Relaxed structures: P42/mnm MgF2(100) on Fd-3m La2Hf2O7(110)

6 cells of MgF2(100) on 1 of La2Hf2O7(110), with [01-2] along [1-10]; the film is strained by +2.4% and −4.4% in the plane and +1.8% along its normal. The learned potential PET-MAD placed the film on the substrate, for up to three pairs of terminations. DFT then relaxed up to 6 Å on each side of the interface, with the rest of the substrate held and the rest of the film rigid, and the same atoms of each slab alone.

The strained slab of P42/mnm MgF2(100) alone (96 F and 48 Mg atoms), relaxed in r2SCAN+rVV10:
144
Lattice="7.5917 0 0 0 10.7363 0 0 0 32" pbc="T T F"
F 5.781 1.093 6.841
F 3.251 2.882 6.841
F 0.72 4.671 6.841
F 5.781 6.461 6.841
F 3.251 8.25 6.841
F 0.72 10.039 6.841
Mg 7.421 0.728 7.763
Mg 4.89 2.517 7.763
Mg 2.36 4.306 7.763
Mg 7.421 6.096 7.763
Mg 4.891 7.885 7.763
Mg 2.36 9.675 7.762
F 1.712 0.706 8.587
F 6.773 2.495 8.588
F 4.243 4.285 8.587
F 1.712 6.075 8.587
F 6.773 7.864 8.588
F 4.243 9.653 8.587
F 4.214 1.56 9.304
F 1.683 3.35 9.304
F 6.745 5.139 9.304
F 4.214 6.929 9.304
F 1.684 8.718 9.304
F 6.745 10.507 9.304
Mg 2.397 1.676 10.138
Mg 7.459 3.465 10.138
Mg 4.928 5.255 10.138
Mg 2.398 7.044 10.138
Mg 7.459 8.833 10.139
Mg 4.928 10.623 10.138
F 3.127 0.024 11.002
F 0.597 1.814 11.002
F 5.658 3.603 11.002
F 3.127 5.392 11.002
F 0.597 7.182 11.002
F 5.658 8.971 11.002
F 5.659 0.92 11.632
F 3.128 2.709 11.632
F 0.598 4.498 11.632
F 5.659 6.288 11.632
F 3.128 8.077 11.632
F 0.597 9.867 11.632
Mg 7.456 0.778 12.498
Mg 4.926 2.567 12.498
Mg 2.395 4.357 12.498
Mg 7.456 6.146 12.498
Mg 4.926 7.936 12.498
Mg 2.395 9.725 12.498
F 1.651 0.624 13.371
F 6.713 2.413 13.371
F 4.182 4.203 13.371
F 1.651 5.992 13.371
F 6.713 7.782 13.371
F 4.182 9.571 13.371
F 4.182 1.518 13.959
F 1.651 3.308 13.959
F 6.712 5.097 13.959
F 4.182 6.886 13.959
F 1.651 8.676 13.959
F 6.712 10.465 13.959
Mg 2.394 1.673 14.832
Mg 7.455 3.462 14.832
Mg 4.925 5.252 14.832
Mg 2.394 7.041 14.832
Mg 7.455 8.831 14.832
Mg 4.925 10.62 14.832
F 3.138 0.037 15.707
F 0.607 1.826 15.707
F 5.668 3.616 15.707
F 3.138 5.405 15.707
F 0.607 7.195 15.707
F 5.668 8.984 15.707
F 5.67 0.933 16.293
F 3.139 2.722 16.293
F 0.608 4.511 16.293
F 5.67 6.301 16.293
F 3.139 8.09 16.293
F 0.608 9.879 16.293
Mg 7.456 0.778 17.169
Mg 4.926 2.567 17.169
Mg 2.395 4.357 17.169
Mg 7.456 6.146 17.169
Mg 4.926 7.936 17.169
Mg 2.395 9.725 17.169
F 1.651 0.624 18.042
F 6.713 2.413 18.042
F 4.182 4.203 18.042
F 1.651 5.992 18.042
F 6.713 7.782 18.042
F 4.182 9.571 18.042
F 4.182 1.518 18.63
F 1.651 3.308 18.63
F 6.712 5.097 18.63
F 4.182 6.886 18.63
F 1.651 8.676 18.63
F 6.712 10.465 18.63
Mg 2.394 1.673 19.503
Mg 7.455 3.462 19.503
Mg 4.925 5.252 19.503
Mg 2.394 7.041 19.503
Mg 7.455 8.831 19.503
Mg 4.925 10.62 19.503
F 3.128 0.026 20.371
F 0.597 1.815 20.371
F 5.658 3.605 20.371
F 3.128 5.394 20.371
F 0.597 7.184 20.371
F 5.658 8.973 20.371
F 5.655 0.915 20.999
F 3.124 2.704 20.999
F 0.594 4.494 20.999
F 5.655 6.283 20.999
F 3.124 8.072 20.999
F 0.594 9.862 20.999
Mg 7.456 0.779 21.856
Mg 4.926 2.568 21.856
Mg 2.395 4.358 21.856
Mg 7.456 6.147 21.856
Mg 4.926 7.937 21.856
Mg 2.395 9.726 21.856
F 1.68 0.663 22.7
F 6.741 2.453 22.7
F 4.21 4.242 22.7
F 1.68 6.031 22.7
F 6.741 7.821 22.7
F 4.21 9.61 22.7
F 4.243 1.601 23.414
F 1.712 3.391 23.414
F 6.774 5.18 23.414
F 4.243 6.969 23.414
F 1.712 8.759 23.414
F 6.774 10.548 23.414
Mg 2.36 1.624 24.238
Mg 7.421 3.413 24.238
Mg 4.89 5.202 24.238
Mg 2.36 6.992 24.238
Mg 7.421 8.781 24.238
Mg 4.89 10.57 24.238
F 3.256 0.206 25.175
F 0.725 1.996 25.175
F 5.786 3.785 25.175
F 3.256 5.574 25.175
F 0.725 7.364 25.175
F 5.786 9.153 25.175
